Relaxed crystal structures

La3YO6 (R-3), relaxed in SCAN:
{"group": "R-3", "cell": {"a": 10.118, "c": 11.742}, "sites": [["La", "18f", 0.0377, 0.2658, 0.2096], ["Y", "3a", 0, 0, 0], ["Y", "3b", 0, 0, 0.5], ["O", "18f", 0.0265, 0.1842, 0.8771], ["O", "18f", 0.0307, 0.2125, 0.4056]]}
